Relaxed structures: Im-3m Li(110) on Fdd2 Y3Ge5(010)

14 cells of Li(110) on 3 of Y3Ge5(010), with [3-3-1] along [101]; the film is strained by +1.3% and −2.5% in the plane and +0.1% along its normal. The learned potential PET-MAD placed the film on the substrate, for up to three pairs of terminations. DFT then relaxed up to 6 Å on each side of the interface, with the rest of the substrate held and the rest of the film rigid, and the same atoms of each slab alone.

The interface (Ge45Li70Y27), relaxed in r2SCAN+rVV10:
142
Lattice="-2.8722 6.8453 0 -14.361 -6.8453 0 0 0 38.4" pbc="T T F"
Ge -14.166 -1.095 7.509
Ge -8.422 -1.095 7.509
Ge -2.678 -1.095 7.509
Ge -14.448 1.303 7.638
Ge -8.703 1.303 7.638
Ge -2.959 1.303 7.638
Y -14.333 -6.748 7.805
Y -11.461 0.097 7.805
Y -5.716 0.097 7.805
Ge -15.862 -2.256 8.923
Ge -10.118 -2.256 8.923
Ge -7.246 4.589 8.923
Y -12.873 -3.304 9.096
Y -7.128 -3.304 9.096
Y -4.256 3.541 9.096
Ge -9.812 -4.658 9.354
Ge -6.94 2.187 9.354
Ge -1.196 2.187 9.354
Ge -11.447 -0.803 10.576
Ge -5.703 -0.803 10.576
Y -14.338 0.012 10.565
Y -8.594 0.012 10.565
Y -2.849 0.012 10.565
Ge -2.83 6.042 10.576
Ge -13.293 -4.738 11.617
Ge -10.421 2.108 11.617
Ge -4.677 2.108 11.617
Y -10.132 -3.335 11.989
Ge -12.93 -2.258 12.036
Ge -7.186 -2.258 12.036
Y -7.26 3.511 11.989
Y -1.516 3.511 11.989
Ge -4.314 4.587 12.036
Ge -14.366 1.181 13.347
Ge -8.622 1.181 13.347
Ge -2.877 1.181 13.347
Y -11.568 0.102 13.427
Y -5.824 0.102 13.427
Y -0.079 0.102 13.427
Ge -14.707 -1.297 13.743
Ge -8.963 -1.297 13.743
Ge -3.219 -1.297 13.743
Y -12.937 -3.399 14.805
Y -7.174 -3.412 14.8
Y -4.319 3.436 14.819
Ge -10.097 -4.29 14.884
Ge -7.227 2.523 14.948
Ge -1.495 2.557 14.938
Ge -5.499 -1.253 16.034
Ge -11.282 -1.207 16.014
Ge -2.654 5.629 16.038
Ge -14.205 -5.552 16.337
Y -8.49 0.018 16.346
Y -14.271 0.122 16.334
Ge -11.319 1.287 16.309
Ge -5.562 1.253 16.348
Y -2.761 0.068 16.354
Y -10.035 -3.344 17.635
Ge -7.115 -2.445 17.677
Ge -12.891 -2.336 17.653
Ge -4.246 4.454 17.68
Y -15.747 -3.323 17.758
Y -7.147 3.421 17.773
Y -5.712 -0.095 18.906
Y -17.194 0.003 18.907
Y -11.431 -0.008 18.854
Ge -8.571 1.14 19.145
Ge -2.889 1.336 19.145
Ge -11.53 -5.339 19.151
Ge -2.871 -1.165 19.345
Ge -14.334 -1.002 19.304
Ge -8.67 -1.371 19.423
Li -9.856 3.208 20.077
Li -12.788 -3.015 20.196
Li -4.143 3.54 20.179
Li -9.879 -3.409 21.023
Li -1.436 2.279 21.207
Li -7.224 1.806 21.32
Li -7.05 4.725 21.342
Li -15.556 -1.662 21.438
Li -13.218 0.269 21.4
Li -12.858 -5.453 21.504
Li -9.687 0.239 21.457
Li -4.106 0.934 21.511
Li -7.231 -1.208 21.622
Li -1.604 -0.612 21.572
Li -11.556 -1.433 23.349
Li -11.373 1.578 23.585
Li -2.946 4.411 23.632
Li -14.244 -3.398 23.705
Li -5.617 -0.288 23.744
Li -5.646 2.645 23.719
Li -8.694 3.569 23.672
Li -14.317 -6.368 23.757
Li -11.333 -4.371 23.846
Li -8.74 -2.271 23.882
Li -2.92 -1.324 24.021
Li -14.382 -0.436 24.018
Li -8.43 0.649 24.042
Li -2.695 1.562 23.972
Li -12.889 -5.253 26.288
Li -10.016 -3.297 26.288
Li -12.889 -2.319 26.288
Li -15.761 -1.341 26.288
Li -7.144 -1.341 26.288
Li -10.016 -0.363 26.288
Li -1.4 -0.363 26.288
Li -12.889 0.615 26.288
Li -4.272 0.615 26.288
Li -7.144 1.593 26.288
Li -10.016 2.57 26.288
Li -1.4 2.57 26.288
Li -4.272 3.548 26.288
Li -7.144 4.526 26.288
Li -14.319 -6.236 28.704
Li -11.447 -4.28 28.704
Li -14.319 -3.302 28.704
Li -8.575 -2.324 28.704
Li -11.447 -1.346 28.704
Li -2.83 -1.346 28.704
Li -14.319 -0.368 28.704
Li -5.702 -0.368 28.704
Li -8.575 0.61 28.704
Li -11.447 1.587 28.704
Li -2.83 1.588 28.704
Li -5.702 2.565 28.704
Li -8.575 3.543 28.704
Li -2.83 4.521 28.704
Li -12.889 -5.25 31.066
Li -10.017 -3.295 31.066
Li -12.889 -2.317 31.066
Li -15.761 -1.339 31.066
Li -7.144 -1.339 31.066
Li -10.017 -0.361 31.066
Li -1.4 -0.361 31.066
Li -12.889 0.617 31.066
Li -4.272 0.617 31.066
Li -7.144 1.595 31.066
Li -10.017 2.573 31.066
Li -1.4 2.573 31.066
Li -4.272 3.551 31.066
Li -7.144 4.529 31.066

The strained slab of Im-3m Li(110) alone (Li70), relaxed in r2SCAN+rVV10:
70
Lattice="-2.8722 6.8453 0 -14.361 -6.8453 0 0 0 23.04" pbc="T T F"
Li -12.882 -5.213 6.745
Li -10.01 -3.257 6.745
Li -12.882 -2.279 6.745
Li -15.754 -1.301 6.745
Li -7.138 -1.301 6.745
Li -10.01 -0.323 6.745
Li -1.393 -0.323 6.745
Li -12.882 0.655 6.745
Li -4.266 0.655 6.745
Li -7.138 1.633 6.745
Li -10.01 2.61 6.745
Li -1.393 2.61 6.745
Li -4.266 3.588 6.745
Li -7.138 4.566 6.745
Li -14.313 -6.196 9.105
Li -11.441 -4.24 9.105
Li -14.313 -3.262 9.105
Li -8.569 -2.284 9.105
Li -11.441 -1.306 9.105
Li -2.825 -1.306 9.105
Li -14.313 -0.328 9.105
Li -5.697 -0.328 9.105
Li -8.569 0.65 9.105
Li -11.441 1.628 9.105
Li -2.825 1.628 9.105
Li -5.697 2.605 9.105
Li -8.569 3.583 9.105
Li -2.825 4.561 9.105
Li -12.881 -5.217 11.517
Li -10.009 -3.261 11.517
Li -12.881 -2.283 11.517
Li -15.754 -1.305 11.517
Li -7.137 -1.305 11.517
Li -10.009 -0.327 11.517
Li -1.393 -0.327 11.517
Li -12.881 0.651 11.517
Li -4.265 0.651 11.517
Li -7.137 1.629 11.517
Li -10.009 2.607 11.517
Li -1.393 2.607 11.517
Li -4.265 3.585 11.517
Li -7.137 4.563 11.517
Li -14.312 -6.199 13.933
Li -11.44 -4.244 13.933
Li -14.312 -3.266 13.933
Li -8.567 -2.288 13.933
Li -11.44 -1.31 13.933
Li -2.823 -1.31 13.933
Li -14.312 -0.332 13.933
Li -5.695 -0.332 13.933
Li -8.567 0.646 13.933
Li -11.44 1.624 13.933
Li -2.823 1.624 13.933
Li -5.695 2.602 13.933
Li -8.567 3.58 13.933
Li -2.823 4.558 13.933
Li -12.882 -5.214 16.295
Li -10.009 -3.258 16.295
Li -12.882 -2.281 16.295
Li -15.754 -1.303 16.295
Li -7.137 -1.303 16.295
Li -10.009 -0.325 16.295
Li -1.393 -0.325 16.295
Li -12.882 0.653 16.295
Li -4.265 0.653 16.295
Li -7.137 1.631 16.295
Li -10.009 2.609 16.295
Li -1.393 2.609 16.295
Li -4.265 3.587 16.295
Li -7.137 4.565 16.295

The interface (Ge45Li70Y27), relaxed in r2SCAN+rVV10:
142
Lattice="-2.8722 6.8453 0 -14.361 -6.8453 0 0 0 38.4" pbc="T T F"
Ge -12.893 -4.263 7.527
Ge -10.02 2.582 7.527
Ge -4.276 2.582 7.527
Y -10.005 -3.575 7.771
Y -7.132 3.27 7.771
Y -1.388 3.27 7.771
Ge -14.127 -1.282 8.582
Ge -8.382 -1.282 8.582
Ge -5.51 5.563 8.582
Y -14.303 -6.744 9.023
Y -11.431 0.102 9.023
Y -5.686 0.102 9.023
Ge -14.399 1.153 9.019
Ge -8.655 1.153 9.019
Ge -2.911 1.153 9.019
Ge -15.769 -2.241 10.383
Ge -10.024 -2.241 10.383
Ge -7.152 4.604 10.383
Y -12.85 -3.307 10.455
Y -7.105 -3.307 10.455
Y -4.233 3.538 10.455
Ge -12.615 2.115 10.775
Ge -6.87 2.115 10.775
Ge -1.126 2.115 10.775
Ge -11.504 -0.773 11.854
Ge -5.759 -0.773 11.854
Y -14.388 -0.003 11.887
Y -8.643 -0.003 11.887
Y -2.899 -0.003 11.887
Ge -2.887 6.072 11.854
Ge -13.271 -4.72 12.989
Ge -10.399 2.126 12.989
Ge -4.655 2.126 12.989
Y -10.132 -3.321 13.305
Y -7.26 3.524 13.305
Y -1.515 3.524 13.305
Ge -12.93 -2.242 13.384
Ge -7.186 -2.242 13.384
Ge -4.314 4.604 13.384
Y -11.565 0.082 14.747
Ge -14.368 1.178 14.688
Ge -8.617 1.181 14.691
Ge -2.894 1.182 14.685
Y -5.821 0.091 14.753
Y -0.087 0.108 14.754
Ge -14.743 -1.32 15.147
Ge -8.975 -1.32 15.129
Ge -3.22 -1.311 15.122
Ge -10.047 -4.168 16.182
Y -12.905 -3.397 16.218
Y -7.147 -3.403 16.226
Ge -1.412 2.612 16.158
Ge -7.15 2.668 16.169
Y -4.264 3.461 16.241
Ge -11.133 -1.307 17.294
Ge -5.39 -1.266 17.307
Ge -2.582 5.651 17.337
Y -8.515 0.124 17.609
Y -14.276 0.154 17.621
Y -2.755 0.152 17.621
Ge -11.484 1.17 17.646
Ge -5.742 1.181 17.699
Ge -14.286 -5.59 17.754
Y -15.733 -3.297 18.89
Y -7.094 3.493 18.941
Y -9.964 -3.374 18.967
Ge -7.172 -2.111 19.123
Ge -12.95 -2.168 19.2
Ge -4.332 4.774 19.166
Ge -9.864 2.275 19.372
Ge -4.083 2.31 19.382
Ge -12.558 -4.639 19.828
Li -11.194 -0.216 19.831
Li -14.36 -6.734 20.132
Li -5.652 -0.106 20.075
Li -14.069 -0.34 20.961
Li -8.506 1.115 21.212
Li -2.889 -1.376 21.292
Li -2.623 1.455 21.338
Li -8.528 -1.663 21.353
Li -14.256 -3.373 21.539
Li -6.01 -2.847 21.491
Li -11.642 -2.4 21.538
Li -3.099 4.341 21.502
Li -11.423 2.027 21.583
Li -5.544 2.45 21.61
Li -12.697 -5.283 22.814
Li -15.645 -1.414 23.643
Li -10.067 -0.389 23.61
Li -9.932 -3.354 23.729
Li -1.312 -0.423 23.719
Li -4.317 0.45 23.686
Li -7.012 4.387 23.709
Li -12.858 0.442 23.788
Li -7.208 1.553 23.792
Li -1.397 2.499 23.8
Li -7.093 -1.296 23.873
Li -9.938 2.58 23.99
Li -4.199 3.424 24.042
Li -12.909 -2.471 24.088
Li -14.286 -6.314 26.26
Li -11.414 -4.358 26.26
Li -14.286 -3.381 26.26
Li -8.542 -2.403 26.26
Li -11.414 -1.425 26.26
Li -14.286 -0.447 26.26
Li -5.67 -0.447 26.26
Li -8.542 0.531 26.26
Li -11.414 1.509 26.26
Li -2.797 1.509 26.26
Li -5.67 2.487 26.26
Li -8.542 3.465 26.26
Li -2.797 4.443 26.26
Li -5.67 5.421 26.26
Li -12.844 -5.341 28.676
Li -9.972 -3.386 28.676
Li -12.844 -2.408 28.676
Li -15.717 -1.43 28.676
Li -7.1 -1.43 28.676
Li -9.972 -0.452 28.676
Li -1.356 -0.452 28.676
Li -12.844 0.526 28.676
Li -4.228 0.526 28.676
Li -7.1 1.504 28.676
Li -9.972 2.482 28.676
Li -1.356 2.482 28.676
Li -4.228 3.46 28.676
Li -7.1 4.438 28.676
Li -14.287 -6.312 31.038
Li -11.414 -4.356 31.038
Li -14.287 -3.378 31.038
Li -8.542 -2.4 31.038
Li -11.414 -1.422 31.038
Li -14.287 -0.445 31.038
Li -5.67 -0.445 31.038
Li -8.542 0.533 31.038
Li -11.414 1.511 31.038
Li -2.798 1.511 31.038
Li -5.67 2.489 31.038
Li -8.542 3.467 31.038
Li -2.798 4.445 31.038
Li -5.67 5.423 31.038
